Relaxed structures from a DFT study of a regular Si-O bond near the interface of SiO2 on the polar faces of GaN

They can include metastable forms and reference structures, such as a clean host or a free molecule. Learned potentials proposed many of the starting structures, and made any amorphous part.

A reaction's end (Ga79H8N75O74Si33), relaxed in r2SCAN:
269
Lattice="11.4786 0 0 -0.4415 11.4701 0 0.483 -0.349 25.1699" pbc="T T T"
N 2.29 8.859 0.438
N 8.445 7.211 0.521
N 4.584 11.12 0.596
N 9.368 4.193 0.691
N 6.236 4.892 0.738
N 3.211 5.744 0.711
N 0.105 6.492 0.708
N 5.399 8.023 0.685
N 1.875 0.47 0.842
N 0.998 3.48 0.838
N 10.697 9.573 0.821
N 7.711 10.367 0.842
N 10.305 1.2 0.9
N 7.185 1.937 0.887
N 4.097 2.733 0.955
Ga 4.061 9.358 1.22
Ga 3.707 0.893 1.339
Ga 8.001 5.44 1.268
Ga 1.868 7.071 1.262
Ga 10.242 7.746 1.253
Ga 7.185 8.562 1.329
Ga 1.014 10.101 1.319
Ga 6.746 0.126 1.379
Ga 8.965 2.443 1.428
Ga 2.751 4.007 1.43
Ga 11.11 4.751 1.353
Ga 4.986 6.213 1.369
Ga 0.554 1.717 1.495
Ga 5.866 3.197 1.517
Ga 9.445 10.901 1.491
N 1.886 7.06 3.242
N 10.239 7.788 3.238
N 4.08 9.331 3.215
N 6.739 0.135 3.336
N 3.669 0.904 3.32
N 11.136 4.738 3.308
N 8.046 5.509 3.25
N 4.975 6.27 3.307
N 7.177 8.55 3.277
N 1.011 10.083 3.275
N 0.573 1.693 3.412
N 8.94 2.452 3.378
N 5.856 3.206 3.428
N 2.756 3.992 3.36
N 9.407 10.859 3.411
Ga 3.204 5.785 3.942
Ga 0.109 6.536 3.899
Ga 8.495 7.274 3.932
Ga 5.401 8.063 3.92
Ga 2.337 8.829 3.926
Ga 10.732 9.553 3.94
Ga 1.903 0.391 3.956
Ga 10.277 1.185 4.016
Ga 7.178 1.914 3.999
Ga 4.072 2.693 3.994
Ga 0.989 3.491 3.988
Ga 9.364 4.256 3.953
Ga 6.304 5.01 3.976
Ga 7.623 10.331 3.964
Ga 4.533 11.094 3.954
N 1.89 0.394 5.907
N 7.162 1.929 5.931
N 4.068 2.709 5.942
N 0.989 3.481 5.916
N 9.363 4.264 5.899
N 6.296 5.016 5.921
N 3.219 5.779 5.887
N 0.119 6.537 5.87
N 8.495 7.291 5.893
N 5.414 8.065 5.89
N 2.343 8.842 5.886
N 10.741 9.57 5.889
N 7.623 10.338 5.916
N 4.538 11.103 5.917
N 10.277 1.18 5.959
Ga 3.646 0.908 6.548
Ga 0.592 1.689 6.547
Ga 8.925 2.473 6.518
Ga 2.742 4.01 6.548
Ga 11.137 4.747 6.523
Ga 1.898 7.054 6.501
Ga 10.262 7.805 6.528
Ga 9.405 10.83 6.527
Ga 6.747 0.146 6.563
Ga 5.85 3.229 6.55
Ga 8.046 5.523 6.587
Ga 4.975 6.286 6.566
Ga 7.178 8.562 6.561
Ga 4.103 9.326 6.57
Ga 1.008 10.094 6.565
N 8.906 2.481 8.437
N 1.923 7.064 8.431
N 6.761 0.159 8.519
N 3.645 0.918 8.496
N 0.61 1.687 8.496
N 5.841 3.241 8.496
N 2.714 4.028 8.487
N 11.131 4.731 8.465
N 8.028 5.522 8.55
N 4.982 6.286 8.528
N 10.257 7.813 8.48
N 7.188 8.573 8.524
N 4.119 9.331 8.547
N 1.012 10.105 8.54
N 9.426 10.82 8.471
Ga 10.259 1.195 8.956
Ga 0.151 6.535 8.992
Ga 7.167 1.968 9.136
Ga 4.046 2.746 9.056
Ga 9.366 4.23 9.132
Ga 2.327 8.814 9.146
Ga 4.545 11.15 9.123
Ga 1.907 0.413 9.209
Ga 0.969 3.478 9.171
Ga 6.258 4.997 9.229
Ga 3.208 5.788 9.172
Ga 8.504 7.3 9.186
Ga 5.454 8.04 9.199
Ga 10.742 9.56 9.191
Ga 7.667 10.357 9.155
N 10.223 1.222 10.809
N 3.987 2.784 10.94
N 0.216 6.544 10.857
N 7.133 1.984 11.089
N 9.351 4.219 11.076
N 3.218 5.788 11.097
N 2.367 8.827 11.109
N 7.736 10.388 11.102
N 4.543 11.171 11.109
N 1.94 0.428 11.247
N 0.895 3.462 11.189
N 6.21 4.972 11.238
N 8.5 7.292 11.158
N 5.479 8.065 11.218
N 10.785 9.514 11.235
Ga 4.132 9.361 11.472
Ga 0.424 1.603 11.648
Ga 11.092 4.872 11.601
Ga 9.534 10.966 11.614
Ga 6.81 0.188 11.705
Ga 3.745 1.069 11.72
Ga 8.946 2.41 11.698
Ga 5.718 3.137 11.723
Ga 10.338 7.626 11.653
Ga 2.71 4.018 11.783
Ga 8.009 5.468 11.75
Ga 1.883 7.017 11.779
Ga 4.913 6.279 11.944
Ga 7.268 8.639 11.875
Ga 1.086 10.075 11.909
O 11.087 0.417 13.01
O 10.6 6.119 13.049
O 4.854 2.06 13.211
H 2.712 3.956 13.308
H 1.647 6.95 13.285
O 9.078 1.868 13.407
O 6.669 -0.102 13.452
O 8.151 5.36 13.545
O 7.35 8.952 13.67
O 1.414 9.828 13.713
O 4.814 6.333 13.775
Si 9.556 5.694 14.235
Si 10.047 0.853 14.31
Si 7.113 10.398 14.38
H 0.127 10.783 14.582
O 8.592 11.059 14.674
Si 4.922 2.432 14.816
O 3.187 8.073 14.819
O 6.043 3.626 14.893
O 10.106 4.437 15.049
Si 2.393 9.466 14.954
O 3.538 10.618 15.014
Si 3.94 6.66 15.091
O 11.541 -0.126 15.2
O 9.524 6.97 15.24
O 3.472 2.935 15.335
O 2.798 5.507 15.307
O 10.356 1.879 15.543
O 0.926 3.552 15.674
O 6.155 10.302 15.709
O 5.374 1.208 15.762
Si 2.446 4.048 15.918
H 10.776 10.75 15.909
Si 10.823 3.338 15.979
O 7.346 5.832 16.032
Si 4.761 11.08 15.992
Si 6.757 4.304 16.183
O 1.512 9.417 16.31
Si 8.465 6.955 16.449
O 4.775 6.802 16.517
O 8.095 8.516 16.75
O 7.878 3.302 16.756
O 10.502 9.678 16.996
O 5.593 4.457 17.309
O 10.332 3.488 17.541
O 2.569 4.154 17.505
O 4.293 10.754 17.508
Si 0.55 9.439 17.587
Si 8.978 9.574 17.599
O 8.204 10.982 17.739
Si 5.258 5.959 17.843
O 9.1 6.457 17.857
Si 8.808 3.244 18.091
O 0.568 8.033 18.373
O 0.973 10.681 18.546
O 6.588 6.462 18.678
O 8.601 1.843 18.861
Si 2.77 4.841 18.93
O 4.045 5.85 18.9
Si 4.941 -0.24 19.042
Si 8.069 0.333 19.04
O 8.304 4.385 19.142
Si 8.118 5.994 19.074
O 9.314 9.129 19.116
O 6.48 0.225 19.171
O 4.048 1.088 19.297
O 1.48 5.717 19.355
Si 1.025 7.221 19.706
O 3.014 3.602 19.909
O 4.084 9.978 20.018
Si 1.248 -0.18 20.054
O 1.675 1.373 20.215
Si 3.168 2.049 20.268
O 2.287 8.016 20.32
Si 9.454 10.091 20.427
O 8.209 11.113 20.398
O 8.596 6.658 20.461
O 10.75 11.051 20.468
O 11.241 7.096 20.727
Si 2.92 9.356 20.977
O 1.754 10.475 21.069
Si 9.77 7.356 21.337
O 9.529 8.949 21.551
O 3.943 2.155 21.676
O 5.359 0.02 22.322
O 3.274 8.945 22.512
Si 4.833 1.452 22.805
O 9.646 6.728 22.846
O 5.75 8.948 23.392
O 4.911 4.46 23.499
O 11.06 4.582 23.531
O 1.13 7.641 23.495
O 6.041 2.226 23.569
O 9.776 2.224 23.606
O 8.354 4.399 23.619
O 2.322 5.038 23.551
O 1.12 1.188 23.714
O 6.969 6.554 23.662
O 7.783 -0.251 23.796
O 4.275 6.904 23.795
O 8.32 8.633 23.839
Si 2.284 8.701 23.794
Ga 5.598 10.684 23.777
O 9.906 10.655 23.818
O 3.704 1 23.949
Ga 0.756 5.894 23.919
O 1.612 10.191 23.872
Si 9.784 3.764 24.036
Ga 6.596 3.997 23.96
Si 8.517 7.047 23.958
Ga 10.855 0.895 24.099
Si 3.771 5.378 24.084
Si 5.731 7.554 24.086
Si 8.442 10.17 24.243
Si 2.302 0.27 24.252
H 7.637 1.555 25.031
H 1.492 3.078 24.985
H 11.127 9.346 24.975
H 4.661 2.412 25.11

A reaction's end (Ga79H8N75O74Si33), relaxed in r2SCAN:
269
Lattice="11.4786 0 0 -0.4415 11.4701 0 0.483 -0.349 25.1699" pbc="T T T"
N 2.317 8.842 0.42
N 8.468 7.196 0.499
N 4.609 11.111 0.588
N 9.397 4.179 0.68
N 6.264 4.878 0.729
N 3.24 5.728 0.7
N 0.133 6.475 0.701
N 5.421 8.009 0.671
N 1.904 0.457 0.835
N 1.028 3.464 0.83
N 10.722 9.556 0.811
N 7.734 10.355 0.838
N 10.33 1.186 0.892
N 7.214 1.923 0.88
N 4.129 2.718 0.951
Ga 10.267 7.728 1.24
Ga 4.087 9.345 1.205
Ga 3.736 0.879 1.336
Ga 11.138 4.733 1.346
Ga 8.03 5.426 1.258
Ga 1.896 7.055 1.251
Ga 7.21 8.546 1.314
Ga 1.043 10.083 1.302
Ga 6.772 0.113 1.375
Ga 8.993 2.429 1.423
Ga 2.781 3.991 1.421
Ga 5.014 6.199 1.359
Ga 0.58 1.701 1.486
Ga 5.898 3.184 1.511
Ga 9.471 10.886 1.48
N 8.079 5.483 3.243
N 1.92 7.033 3.229
N 10.269 7.761 3.227
N 4.115 9.307 3.201
N 6.775 0.114 3.331
N 3.705 0.882 3.314
N 11.166 4.711 3.301
N 5.01 6.245 3.3
N 7.21 8.526 3.265
N 1.044 10.058 3.261
N 0.605 1.669 3.403
N 8.973 2.43 3.373
N 5.894 3.184 3.423
N 2.79 3.969 3.352
N 9.439 10.835 3.401
Ga 1.937 0.366 3.941
Ga 3.24 5.761 3.936
Ga 0.143 6.509 3.886
Ga 8.525 7.247 3.923
Ga 5.435 8.038 3.912
Ga 2.373 8.801 3.909
Ga 10.763 9.526 3.924
Ga 4.57 11.067 3.944
Ga 10.309 1.161 4.007
Ga 7.214 1.891 3.998
Ga 4.111 2.673 3.986
Ga 1.023 3.466 3.98
Ga 9.397 4.23 3.952
Ga 6.339 4.987 3.975
Ga 7.656 10.304 3.957
N 1.932 0.364 5.89
N 7.206 1.899 5.933
N 4.117 2.684 5.933
N 1.03 3.449 5.909
N 9.399 4.229 5.902
N 6.337 4.984 5.925
N 3.261 5.747 5.882
N 0.159 6.498 5.855
N 8.527 7.252 5.886
N 5.454 8.029 5.884
N 2.386 8.803 5.866
N 10.774 9.53 5.873
N 7.661 10.302 5.911
N 4.586 11.066 5.905
N 10.314 1.147 5.951
Ga 3.697 0.878 6.518
Ga 0.629 1.655 6.533
Ga 8.969 2.438 6.529
Ga 2.785 3.978 6.539
Ga 11.176 4.711 6.52
Ga 1.935 7.019 6.492
Ga 10.297 7.758 6.509
Ga 1.05 10.056 6.529
Ga 9.444 10.797 6.516
Ga 6.792 0.115 6.562
Ga 5.898 3.198 6.558
Ga 8.085 5.486 6.598
Ga 5.016 6.253 6.568
Ga 7.216 8.525 6.559
Ga 4.143 9.29 6.56
N 1.959 7.02 8.421
N 6.816 0.127 8.525
N 3.717 0.887 8.456
N 0.652 1.644 8.482
N 8.962 2.434 8.456
N 5.903 3.204 8.51
N 2.765 3.988 8.479
N 11.172 4.68 8.463
N 5.028 6.248 8.534
N 10.288 7.74 8.454
N 7.228 8.527 8.528
N 4.163 9.29 8.537
N 1.057 10.057 8.487
N 9.469 10.777 8.46
N 8.072 5.473 8.57
Ga 10.311 1.143 8.969
Ga 4.101 2.709 9.044
Ga 0.192 6.481 8.993
Ga 1.979 0.361 9.132
Ga 2.36 8.775 9.133
Ga 10.789 9.488 9.129
Ga 7.712 10.311 9.147
Ga 4.597 11.107 9.103
Ga 7.226 1.932 9.165
Ga 1.021 3.436 9.159
Ga 9.416 4.184 9.154
Ga 3.249 5.752 9.17
Ga 8.54 7.253 9.198
Ga 5.492 8.002 9.212
Ga 6.298 4.962 9.257
N 10.288 1.152 10.841
N 4.062 2.757 10.929
N 0.253 6.463 10.862
N 2.072 0.385 11.104
N 7.218 1.946 11.146
N 9.403 4.155 11.114
N 3.256 5.754 11.089
N 2.376 8.797 11.082
N 10.811 9.385 11.105
N 7.782 10.337 11.102
N 4.611 11.124 11.092
N 0.954 3.406 11.178
N 8.521 7.234 11.187
N 5.507 8.035 11.246
N 6.244 4.943 11.281
Ga 4.132 9.323 11.46
Ga 9.614 10.847 11.549
Ga 3.81 1.027 11.647
Ga 0.555 1.521 11.559
Ga 11.148 4.809 11.632
Ga 10.376 7.556 11.626
Ga 6.858 0.128 11.692
Ga 9.045 2.339 11.729
Ga 5.77 3.105 11.762
Ga 2.765 3.981 11.775
Ga 8.052 5.411 11.789
Ga 1.918 6.996 11.773
Ga 7.298 8.606 11.9
Ga 1.046 10.092 11.888
Ga 4.921 6.253 11.983
O 11.558 -0.029 12.691
O 10.625 6.077 13.082
O 4.882 2.109 13.237
H 2.748 3.936 13.301
H 1.705 6.887 13.278
O 9.51 1.771 13.436
O 6.699 -0.044 13.457
O 8.203 5.249 13.588
O 1.435 9.68 13.627
H 11.589 -0.05 13.737
O 7.403 9.025 13.691
O 4.689 6.361 13.813
Si 9.579 5.695 14.284
Si 7.003 10.408 14.446
Si 9.776 0.983 14.807
Si 4.881 2.464 14.845
Si 2.301 9.483 14.944
O 11.27 0.245 14.985
O 5.979 3.675 14.982
O 3.056 8.062 14.979
O 3.436 10.657 14.976
O 8.336 11.193 15.012
Si 3.805 6.643 15.141
O 10.158 4.519 15.199
O 9.449 7.009 15.233
O 2.678 5.456 15.343
O 3.402 2.91 15.355
H 10.767 10.962 15.609
O 5.96 10.222 15.684
O 5.342 1.213 15.754
O 0.845 3.433 15.896
O 9.947 2.043 16
Si 2.378 3.998 15.997
O 7.223 5.951 16.021
Si 4.63 11.097 15.985
Si 10.73 3.441 16.241
Si 6.68 4.413 16.246
O 1.401 9.618 16.281
Si 8.38 7.039 16.44
O 4.638 6.789 16.566
O 8.069 8.618 16.73
O 7.843 3.481 16.846
O 10.418 9.915 16.905
O 5.541 4.52 17.398
Si 0.435 9.599 17.547
O 4.167 10.828 17.509
O 2.612 4.132 17.57
Si 8.919 9.728 17.556
O 10.26 3.72 17.786
O 8.068 11.087 17.755
Si 5.151 6.013 17.91
O 8.968 6.515 17.861
Si 8.707 3.386 18.225
O 0.449 8.157 18.282
O 0.856 10.789 18.575
O 6.471 6.588 18.708
O 8.49 1.949 18.926
Si 4.823 -0.135 19.031
Si 2.682 4.893 18.975
O 3.965 5.888 18.994
Si 7.953 0.431 19.064
Si 7.992 6.112 19.105
O 9.316 9.28 19.064
O 6.361 0.333 19.175
O 1.371 5.809 19.232
O 3.933 1.203 19.265
O 8.144 4.504 19.265
Si 0.923 7.318 19.596
O 2.853 3.693 20.023
O 3.972 10.087 20.008
Si 1.157 -0.108 20.101
O 2.201 8.088 20.213
O 1.615 1.428 20.307
Si 3.094 2.128 20.31
Si 9.38 10.194 20.416
O 8.1 11.176 20.4
O 8.492 6.814 20.46
O 10.65 11.184 20.517
O 11.159 7.194 20.64
Si 2.827 9.396 20.938
O 1.638 10.486 21.09
Si 9.714 7.451 21.308
O 9.464 9.04 21.528
O 3.962 2.188 21.668
O 5.367 0.032 22.314
O 3.239 8.92 22.44
Si 4.846 1.467 22.794
O 9.643 6.769 22.798
O 5.725 8.949 23.385
O 4.937 4.465 23.482
O 11.065 4.597 23.511
O 2.34 5.023 23.545
O 1.135 7.633 23.489
O 6.062 2.23 23.558
O 9.802 2.221 23.593
O 8.378 4.408 23.613
O 6.973 6.547 23.64
O 1.137 1.171 23.709
O 7.802 -0.259 23.786
O 4.277 6.902 23.783
O 8.304 8.624 23.84
Si 2.304 8.684 23.767
O 9.924 10.64 23.822
Ga 5.614 10.69 23.764
O 3.717 1.014 23.937
Ga 0.778 5.885 23.912
Si 8.524 7.037 23.936
O 1.655 10.182 23.869
Si 9.807 3.76 24.025
Ga 6.619 3.999 23.95
Ga 10.871 0.883 24.09
Si 3.79 5.369 24.073
Si 5.738 7.55 24.07
Si 2.327 0.263 24.246
Si 8.456 10.16 24.239
H 7.667 1.541 25.024
H 1.523 3.062 24.977
H 11.15 9.328 24.964
H 4.695 2.394 25.106

A reaction's end (Ga79H8N75O74Si33), relaxed in r2SCAN:
269
Lattice="11.4786 0 0 -0.4415 11.4701 0 0.483 -0.349 25.1699" pbc="T T T"
N 2.316 8.872 0.431
N 8.473 7.225 0.513
N 4.613 11.143 0.6
N 9.4 4.205 0.698
N 6.268 4.905 0.74
N 3.241 5.758 0.715
N 0.133 6.501 0.72
N 5.427 8.041 0.684
N 1.907 0.486 0.847
N 1.03 3.493 0.847
N 10.727 9.588 0.824
N 7.74 10.384 0.843
N 10.334 1.211 0.903
N 7.219 1.95 0.892
N 4.135 2.748 0.963
Ga 4.09 9.376 1.213
Ga 3.739 0.909 1.349
Ga 8.034 5.454 1.271
Ga 1.898 7.086 1.263
Ga 10.271 7.76 1.256
Ga 7.216 8.576 1.327
Ga 1.047 10.113 1.319
Ga 6.778 0.14 1.387
Ga 8.999 2.454 1.438
Ga 2.785 4.019 1.434
Ga 11.141 4.76 1.367
Ga 5.019 6.229 1.367
Ga 0.583 1.728 1.5
Ga 5.905 3.211 1.524
Ga 9.474 10.914 1.496
N 1.925 7.071 3.243
N 10.276 7.801 3.245
N 4.12 9.342 3.213
N 6.784 0.146 3.347
N 3.707 0.913 3.328
N 11.172 4.745 3.323
N 8.089 5.516 3.259
N 5.018 6.28 3.308
N 7.22 8.561 3.278
N 1.047 10.094 3.279
N 0.61 1.702 3.418
N 8.983 2.46 3.388
N 5.904 3.213 3.436
N 2.795 4.001 3.366
N 9.446 10.871 3.417
Ga 3.246 5.797 3.939
Ga 0.147 6.547 3.9
Ga 8.534 7.282 3.939
Ga 5.444 8.074 3.918
Ga 2.378 8.839 3.923
Ga 1.939 0.402 3.963
Ga 10.317 1.193 4.031
Ga 7.226 1.924 4.018
Ga 4.118 2.703 3.994
Ga 1.029 3.497 3.998
Ga 9.402 4.258 3.973
Ga 6.347 5.02 3.982
Ga 10.767 9.566 3.951
Ga 7.668 10.339 3.977
Ga 4.576 11.102 3.955
N 1.931 0.403 5.915
N 4.127 2.716 5.939
N 1.036 3.484 5.93
N 9.406 4.255 5.926
N 6.347 5.021 5.929
N 3.271 5.79 5.883
N 0.163 6.546 5.871
N 8.542 7.292 5.903
N 5.47 8.071 5.889
N 2.39 8.848 5.881
N 10.779 9.582 5.904
N 7.682 10.342 5.933
N 4.59 11.108 5.915
N 10.327 1.183 5.974
N 7.226 1.935 5.956
Ga 3.695 0.915 6.535
Ga 2.8 4.018 6.534
Ga 11.183 4.758 6.526
Ga 1.944 7.059 6.496
Ga 10.306 7.812 6.537
Ga 6.801 0.146 6.57
Ga 0.629 1.692 6.575
Ga 8.991 2.46 6.574
Ga 5.906 3.234 6.558
Ga 8.095 5.525 6.603
Ga 5.028 6.294 6.565
Ga 7.23 8.567 6.575
Ga 4.154 9.329 6.562
Ga 1.055 10.097 6.564
Ga 9.456 10.849 6.571
N 1.973 7.062 8.425
N 6.82 0.15 8.523
N 3.7 0.923 8.476
N 0.657 1.693 8.533
N 8.993 2.446 8.514
N 5.908 3.24 8.507
N 2.79 4.037 8.467
N 11.18 4.746 8.466
N 5.047 6.293 8.528
N 10.302 7.818 8.488
N 7.249 8.574 8.543
N 4.179 9.327 8.532
N 1.063 10.097 8.532
N 9.485 10.847 8.528
N 8.086 5.516 8.574
Ga 4.105 2.744 9.046
Ga 0.202 6.548 9
Ga 10.348 1.185 9.122
Ga 1.044 3.51 9.135
Ga 2.389 8.812 9.131
Ga 4.595 11.148 9.099
Ga 1.971 0.401 9.19
Ga 7.219 1.951 9.15
Ga 9.427 4.225 9.151
Ga 6.311 4.999 9.244
Ga 3.271 5.798 9.157
Ga 8.559 7.299 9.208
Ga 5.511 8.045 9.209
Ga 10.792 9.563 9.207
Ga 7.723 10.357 9.191
N 4.046 2.778 10.931
N 0.266 6.557 10.87
N 10.388 1.196 11.045
N 7.187 1.952 11.103
N 1.006 3.54 11.117
N 9.416 4.195 11.099
N 3.292 5.808 11.076
N 2.441 8.814 11.084
N 7.787 10.381 11.136
N 4.585 11.175 11.058
N 2.008 0.399 11.194
N 8.557 7.28 11.194
N 5.538 8.068 11.236
N 10.836 9.5 11.217
N 6.259 4.97 11.265
Ga 4.195 9.377 11.48
Ga 0.658 1.727 11.637
Ga 11.163 4.877 11.595
Ga 6.832 0.155 11.725
Ga 3.797 1.052 11.706
Ga 8.991 2.398 11.729
Ga 5.774 3.122 11.72
Ga 10.397 7.63 11.669
Ga 2.801 4.052 11.754
Ga 8.067 5.453 11.769
Ga 1.949 7.022 11.773
Ga 9.577 10.884 11.767
Ga 7.316 8.633 11.912
Ga 1.139 10.042 11.855
Ga 4.956 6.295 11.967
O 10.675 6.028 13.083
O 4.888 2.007 13.188
H 2.781 3.977 13.281
H 1.734 6.907 13.277
O 6.011 11.085 13.39
O 10.564 -0.139 13.488
O 1.105 1.551 13.547
O 8.796 1.866 13.459
O 8.207 5.281 13.561
O 1.36 9.711 13.625
O 7.427 8.897 13.726
H 0.544 0.787 13.844
O 4.723 6.389 13.793
Si 9.627 5.557 14.246
H 1.1 2.242 14.253
Si 9.546 0.777 14.382
Si 6.877 10.242 14.459
Si 4.936 2.365 14.793
O 6.034 3.579 14.867
Si 2.247 9.462 14.934
O 10.143 4.205 14.96
O 3.058 8.057 14.97
O 3.349 10.665 14.976
O 8.078 11.189 15.045
Si 3.847 6.65 15.127
O 3.483 2.866 15.322
O 2.744 5.432 15.324
O 9.606 6.779 15.308
O 10.44 1.601 15.484
O 0.946 3.317 15.615
O 5.388 1.117 15.709
O 5.827 10.03 15.688
Si 10.812 3.118 15.937
Si 2.444 3.956 15.918
O 7.314 5.801 16.018
Si 4.576 11.02 15.977
Si 6.736 4.271 16.157
O 1.358 9.55 16.268
Si 8.464 6.899 16.435
O 4.71 6.729 16.54
O 8.096 8.469 16.649
O 7.873 3.265 16.704
O 10.359 9.897 16.887
O 5.567 4.384 17.282
O 10.312 3.298 17.481
O 2.492 4.036 17.506
Si 0.364 9.599 17.51
Si 8.881 9.616 17.502
O 4.099 10.807 17.503
O 7.92 10.897 17.72
Si 5.201 5.87 17.849
O 9.045 6.429 17.871
Si 8.772 3.156 18.059
O 0.417 8.177 18.307
O 0.817 10.802 18.522
O 6.529 6.359 18.694
O 8.513 1.766 18.822
Si 2.638 4.818 18.902
O 3.981 5.731 18.895
Si 4.761 -0.166 19.026
Si 7.888 0.286 19.02
O 9.244 9.152 19.019
O 8.312 4.317 19.101
O 1.366 5.788 19.139
Si 8.072 5.926 19.07
O 6.297 0.305 19.171
O 3.867 1.167 19.263
Si 0.918 7.284 19.568
O 2.752 3.63 19.971
O 3.92 10.061 20.009
Si 1.093 -0.178 20.07
O 2.224 7.995 20.203
Si 3.027 2.081 20.314
O 1.565 1.346 20.356
Si 9.321 10.074 20.359
O 8.03 11.043 20.362
O 8.543 6.583 20.462
O 10.579 11.083 20.453
O 11.177 7.116 20.64
Si 2.785 9.335 20.922
O 1.544 10.366 21.043
Si 9.716 7.341 21.29
O 9.41 8.924 21.475
O 3.926 2.191 21.652
O 5.342 0.05 22.324
O 3.215 8.902 22.432
Si 4.828 1.493 22.786
O 9.645 6.746 22.819
O 5.724 8.979 23.398
O 6.055 2.256 23.535
O 4.931 4.486 23.5
O 11.075 4.604 23.532
O 1.107 7.669 23.523
O 9.798 2.239 23.613
O 8.377 4.419 23.629
O 2.34 5.065 23.558
O 1.136 1.2 23.725
O 6.979 6.575 23.654
O 7.804 -0.236 23.791
O 4.287 6.928 23.8
O 8.323 8.646 23.842
Si 2.293 8.709 23.775
Ga 5.614 10.723 23.769
O 9.927 10.661 23.815
Ga 0.771 5.912 23.93
Si 8.532 7.06 23.948
O 1.678 10.221 23.864
O 3.712 1.065 23.95
Si 9.808 3.779 24.043
Ga 6.616 4.016 23.958
Ga 10.872 0.902 24.1
Si 3.79 5.399 24.088
Si 5.745 7.58 24.084
Si 8.461 10.184 24.242
Si 2.331 0.298 24.259
H 7.679 1.567 25.036
H 1.521 3.091 24.994
H 11.154 9.356 24.977
H 4.695 2.42 25.117
